Relaxed surfaces of CuV (P4/nmm)

Miller indices refer to the conventional cell with roughly a = 2.9 Å, c = 5.9 Å. A slab's termination, or an adsorbate's site, needn't be the most stable one. Unless it was free, the lattice is the bulk crystal's, which may come from another functional.

A (001) slab (4 Cu and 4 V atoms), relaxed in r2SCAN:
8
Lattice="3.0287 0 0 0 3.0287 0 0 0 24.3159" pbc="T T F"
Cu 0.757 0.757 7.273
V 2.271 2.271 8.707
V 0.757 0.757 10.093
Cu 2.271 2.271 11.528
Cu 0.757 0.757 12.787
V 2.271 2.271 14.223
V 0.757 0.757 15.608
Cu 2.271 2.271 17.046

A (103) slab (28 Cu and 28 V atoms), relaxed in r2SCAN:
56
Lattice="3.0287 0 0 0 21.2499 0 0 0 25.2578" pbc="T T F"
Cu 2.271 5.679 7.262
Cu 2.271 16.304 7.262
V 0.757 7.862 7.767
V 0.757 18.487 7.767
V 2.271 10.04 8.16
V 2.271 20.665 8.16
Cu 0.757 1.598 8.565
Cu 0.757 12.223 8.565
Cu 2.271 3.578 8.762
Cu 2.271 14.203 8.762
V 0.757 5.662 9.257
V 0.757 16.287 9.257
V 2.271 7.624 9.757
V 2.271 18.249 9.757
Cu 0.757 9.613 10.191
Cu 0.757 20.238 10.191
Cu 2.271 0.939 10.4
Cu 2.271 11.564 10.4
V 0.757 3.004 10.792
V 0.757 13.629 10.792
V 2.271 5.006 11.22
V 2.271 15.631 11.22
Cu 0.757 7.047 11.714
Cu 0.757 17.672 11.714
Cu 2.271 8.992 12.048
Cu 2.271 19.617 12.048
V 0.757 0.431 12.453
V 0.757 11.056 12.453
V 2.271 2.424 12.804
V 2.271 13.049 12.804
Cu 0.757 4.488 13.21
Cu 0.757 15.113 13.21
Cu 2.271 6.433 13.544
Cu 2.271 17.058 13.544
V 0.757 8.474 14.038
V 0.757 19.099 14.038
V 2.271 10.476 14.466
V 2.271 21.101 14.466
Cu 0.757 1.917 14.857
Cu 0.757 12.541 14.857
Cu 2.271 3.867 15.067
Cu 2.271 14.492 15.067
V 0.757 5.856 15.501
V 0.757 16.481 15.501
V 2.271 7.818 16
V 2.271 18.443 16
Cu 0.757 9.902 16.495
Cu 0.757 20.527 16.495
Cu 2.271 1.257 16.692
Cu 2.271 11.882 16.692
V 0.757 3.44 17.098
V 0.757 14.065 17.098
V 2.271 5.618 17.491
V 2.271 16.243 17.491
Cu 0.757 7.801 17.996
Cu 0.757 18.426 17.996
